Relaxed crystal structures

Ti3Sn (Cmcm), relaxed in PBE:
{"group": "Cmcm", "cell": {"a": 5.775, "b": 10.512, "c": 4.75}, "sites": [["Sn", "4c", 0, 0.3327, 0.25], ["Ti", "4c", 0, 0.8233, 0.25], ["Ti", "8g", 0.2414, 0.0737, 0.25]]}

Ti6OsPt (Pm-3), relaxed in PBE:
{"group": "Pm-3", "cell": {"a": 5.031}, "sites": [["Os", "1a", 0, 0, 0], ["Pt", "1b", 0.5, 0.5, 0.5], ["Ti", "6f", 0.2501, 0, 0.5]]}

Ti6RhIr (R-3), relaxed in PBE:
{"group": "R-3", "cell": {"a": 7.159, "c": 8.556}, "sites": [["Ir", "3a", 0, 0, 0], ["Rh", "3b", 0, 0, 0.5], ["Ti", "18f", 0.2444, 0.0006, 0.2498]]}

Ti6RhIr (P2/m), no spin, relaxed in PBE:
{"group": "P2/m", "cell": {"a": 4.986, "b": 5.074, "c": 5.011, "beta": 92.12}, "sites": [["Ir", "1a", 0, 0, 0], ["Rh", "1h", 0.5, 0.5, 0.5], ["Ti", "2m", 0.2485, 0, 0.4866], ["Ti", "2j", 0.5, 0.2492, 0], ["Ti", "2n", 0.0139, 0.5, 0.2499]]}

Ti3Ir (Cccm), no spin, relaxed in PBE:
{"group": "Cccm", "cell": {"a": 6.964, "b": 7.175, "c": 5.058}, "sites": [["Ti", "4a", 0, 0, 0.25], ["Ti", "8l", 0.1187, 0.6309, 0], ["Ir", "4e", 0.25, 0.25, 0]]}
